Relaxed structures: SnS on GeSe

In the stack, the two sheets are strained by up to about 3% to share a cell.

The stack (Ge24S24Se24Sn24), relaxed in r2SCAN+rVV10:
96
Lattice="13.6867 0 0 -4.5981 15.1615 0 0 0 22.7682" pbc="T T F"
Ge 2.543 9.491 6.937
Se 13.388 0.002 7.026
Ge 2.523 1.866 7.03
Ge 7.095 1.888 7.027
Ge 11.654 1.89 7.012
Ge 2.515 5.679 7.01
Ge 7.094 5.681 7.003
Ge 11.662 5.681 7.019
Ge -2.057 9.484 7.028
Ge 7.117 9.459 6.959
Ge -2.073 13.267 7.024
Ge 2.55 13.266 6.97
Ge 7.071 13.26 6.991
Se 8.851 0.019 7.104
Se -0.289 3.783 7.094
Se 4.239 3.782 7.148
Se 8.822 3.786 7.119
Se 4.245 7.575 7.111
Se -0.334 11.383 7.138
Se 4.278 11.372 7.122
Se -0.326 15.152 7.135
Se -0.316 7.597 7.154
Se 8.834 7.557 7.188
Se 8.807 11.371 7.155
Se 6.542 9.448 9.421
Se 1.98 9.498 9.407
Se 2.013 13.266 9.444
Se 2 1.864 9.506
Se 6.557 1.892 9.514
Se 11.141 1.906 9.505
Se 1.975 5.7 9.485
Se 6.519 5.668 9.468
Se 11.177 5.685 9.499
Se -2.584 9.492 9.514
Se -2.619 13.271 9.502
Se 6.532 13.278 9.476
Ge -4.374 15.153 9.549
Ge 9.384 0.005 9.6
Ge 0.271 3.771 9.57
Ge 4.804 3.771 9.617
Ge 9.422 3.811 9.59
Ge 0.252 7.599 9.619
Ge 4.791 7.571 9.586
Ge 0.251 11.394 9.607
Ge 4.81 11.358 9.607
Ge 0.241 15.138 9.61
Ge 9.421 7.563 9.665
Ge 9.346 11.369 9.667
Sn 0.55 0.244 12.849
Sn 4.709 1.512 12.786
Sn 8.87 2.729 12.796
Sn -0.683 4.009 12.827
Sn 3.575 5.285 12.802
Sn 7.741 6.568 12.786
Sn -1.768 7.787 12.763
Sn 6.594 10.376 12.831
Sn -2.898 11.602 12.804
Sn 1.238 12.856 12.833
Sn 5.458 14.134 12.826
Sn 2.397 9.055 12.858
S 6.94 0.097 13.186
S 11.15 1.362 13.239
S 1.608 2.664 13.211
S 5.847 3.906 13.191
S 9.966 5.137 13.195
S 0.469 6.399 13.182
S 4.681 7.704 13.203
S 8.84 8.994 13.179
S -0.676 10.19 13.179
S 3.483 11.474 13.202
S 7.718 12.781 13.216
S -1.808 14.015 13.22
S 4.283 1.381 15.327
S 8.467 2.621 15.348
S 7.332 6.439 15.35
S -2.202 7.68 15.319
S -3.33 11.495 15.343
S 0.119 0.126 15.379
S -1.06 3.895 15.391
S 3.149 5.173 15.351
S 1.981 8.944 15.407
S 6.169 10.238 15.375
S 0.825 12.729 15.38
S 5.004 14.006 15.355
Sn 7.349 0.233 15.736
Sn 2.042 2.774 15.75
Sn 6.234 4.035 15.738
Sn 10.379 5.29 15.745
Sn 0.885 6.537 15.735
Sn 5.094 7.821 15.749
Sn 9.256 9.081 15.725
Sn -0.278 10.326 15.741
Sn 3.906 11.606 15.749
Sn 11.536 1.499 15.782
Sn 8.109 12.877 15.756
Sn -1.412 14.138 15.763
